Relaxed point defects in CuZn2AlSe4 (I-42m)

Each is one defect in a periodic cell, named by the atoms that it adds and removes. Nearby atoms may have rearranged, and its site needn't be the most stable one. Unless it was free, the lattice is the bulk crystal's, which may come from another functional.

One interstitial Cl atom (Al6ClCu6Se24Zn12, charge +1), relaxed in HSE06:
49
Lattice="2.815 -8.445 -5.5966 2.815 8.445 -5.5966 8.445 -2.815 5.5966" pbc="T T T"
Zn 8.384 0.008 -8.39
Zn 5.86 -2.914 -8.203
Se 4.244 -1.437 -7.011
Se 9.86 -1.344 -6.996
Se 6.964 1.404 -6.955
Se 4.231 4.27 -7.012
Se 7.158 -4.338 -6.793
Cu 2.921 2.682 -5.799
Cu 8.276 -2.514 -5.64
Al 5.551 0.013 -5.64
Cu 8.405 2.816 -5.609
Al 5.597 5.621 -5.586
Al 5.64 -5.659 -5.503
Cu 13.969 -2.916 -5.488
Se 9.592 -3.979 -4.258
Se 9.846 1.405 -4.268
Se 7.021 -7.032 -4.151
Se 4.234 -4.22 -4.236
Se 12.615 -1.373 -4.23
Se 6.884 -1.298 -4.175
Se 4.152 1.363 -4.206
Se 6.992 4.24 -4.24
Se 4.196 6.955 -4.186
Cl 11.597 -5.997 -4.024
Zn 5.602 2.789 -2.858
Zn 2.808 -5.618 -2.829
Zn 8.422 -5.604 -2.758
Zn 11.251 -2.831 -2.831
Zn 8.467 0.01 -2.845
Zn 11.222 2.813 -2.833
Zn 5.588 -2.832 -2.747
Zn 2.772 -0.061 -2.713
Se 9.867 -7.068 -1.372
Se 9.795 -1.46 -1.411
Se 6.999 1.406 -1.423
Se 9.777 4.269 -1.437
Se 7.033 -4.2 -1.328
Se 4.206 -1.432 -1.301
Se 1.454 1.265 -1.146
Al 7.981 3.236 -0.338
Al 8.437 -8.424 -0.014
Cu 11.25 -5.6 -0.002
Al 8.432 -2.81 0.014
Cu 5.598 0.054 0.033
Se 7.083 -1.358 1.349
Se 9.821 -4.196 1.372
Se 10.368 0.84 1.692
Zn 5.603 -2.731 2.709
Zn 8.471 -0.253 3.023

One interstitial Cl atom (Al6ClCu6Se24Zn12, atomic moments summing to 0.8 μB), relaxed in HSE06:
49
Lattice="2.815 -8.445 -5.5966 2.815 8.445 -5.5966 8.445 -2.815 5.5966" pbc="T T T"
Zn 5.685 -2.803 -8.364
Zn 8.403 -0.003 -8.327
Se 4.264 -1.371 -6.96
Se 9.936 -1.337 -6.968
Se 4.313 4.309 -6.959
Se 7.046 -4.245 -6.928
Se 7.012 1.41 -6.905
Cu 8.498 -2.769 -5.66
Cu 2.875 2.852 -5.665
Al 5.557 -5.561 -5.591
Cu 14.056 -2.83 -5.58
Al 5.629 0 -5.578
Cu 8.46 2.813 -5.571
Cu 2.867 -2.734 -5.538
Se 7.034 -1.413 -4.268
Se 4.2 1.381 -4.269
Se 6.818 -6.955 -4.181
Se 4.257 -4.16 -4.177
Se 9.91 -4.072 -4.213
Se 12.701 -1.357 -4.197
Se 9.91 1.402 -4.223
Se 7.018 4.256 -4.239
Se 4.254 7.049 -4.205
Zn 8.506 -0.066 -2.884
Zn 5.55 2.855 -2.9
Zn 2.853 -5.599 -2.782
Zn 8.478 -5.547 -2.778
Zn 5.688 -2.772 -2.76
Zn 11.297 -2.74 -2.757
Zn 2.809 0.074 -2.763
Zn 11.251 2.837 -2.758
Zn 8.435 5.525 -2.708
Se 7.1 1.476 -1.653
Se 7.057 -4.206 -1.332
Se 9.83 -1.405 -1.322
Se 4.259 -1.341 -1.32
Se 1.397 1.434 -1.323
Se 9.817 4.141 -1.273
Se 9.896 -6.991 -1.226
Al 8.507 -8.415 0.037
Al 8.5 -2.881 0.02
Al 2.843 -2.759 0.049
Cu 5.672 0.082 -0.023
Al 8.379 2.735 0.091
Cl 6.948 1.305 1.281
Se 9.881 -4.203 1.436
Se 7.085 -1.648 1.428
Se 10.002 1.435 1.377
Zn 8.492 0.03 2.817

One interstitial Cl atom (Al6ClCu6Se24Zn12, charge -1), relaxed in HSE06:
49
Lattice="2.815 -8.445 -5.5966 2.815 8.445 -5.5966 8.445 -2.815 5.5966" pbc="T T T"
Zn 5.711 -2.809 -8.367
Zn 8.421 0.029 -8.36
Se 4.27 -1.375 -6.963
Se 9.941 -1.322 -6.987
Se 4.285 4.272 -6.971
Se 7.059 -4.249 -6.925
Se 7.007 1.402 -6.906
Cu 8.492 -2.731 -5.676
Cu 2.88 2.816 -5.661
Al 5.575 -5.577 -5.579
Al 5.623 -0.001 -5.569
Cu 8.456 2.818 -5.575
Cu 2.879 -2.722 -5.52
Se 7.024 -1.411 -4.259
Se 7.01 4.267 -4.25
Se 6.849 -6.953 -4.2
Se 4.26 -4.169 -4.189
Se 9.906 -4.018 -4.224
Se 12.699 -1.37 -4.188
Se 4.204 1.374 -4.248
Se 9.9 1.393 -4.225
Se 4.262 7.049 -4.213
Zn 8.48 -0.039 -2.864
Zn 5.595 2.838 -2.882
Zn 2.858 -5.598 -2.792
Zn 8.499 -5.556 -2.797
Zn 5.666 -2.782 -2.751
Zn 11.237 2.836 -2.756
Zn 11.284 -2.732 -2.738
Zn 2.796 0.05 -2.75
Zn 8.462 5.541 -2.734
Se 7.104 1.478 -1.622
Se 4.203 -1.397 -1.359
Se 7.064 -4.212 -1.341
Se 9.808 -1.408 -1.312
Se 1.398 1.448 -1.328
Se 9.806 4.14 -1.267
Se 9.898 -6.997 -1.172
Cu 5.648 0.027 -0.112
Al 8.504 -8.421 0.05
Al 8.473 -2.877 0.042
Al 2.825 -2.775 0.013
Cu 11.245 5.616 0.005
Al 8.364 2.723 0.126
Se 9.868 -4.207 1.433
Se 7.09 -1.616 1.423
Cl 7.005 1.379 1.363
Se 10.047 1.434 1.374
Zn 8.484 0.056 2.807
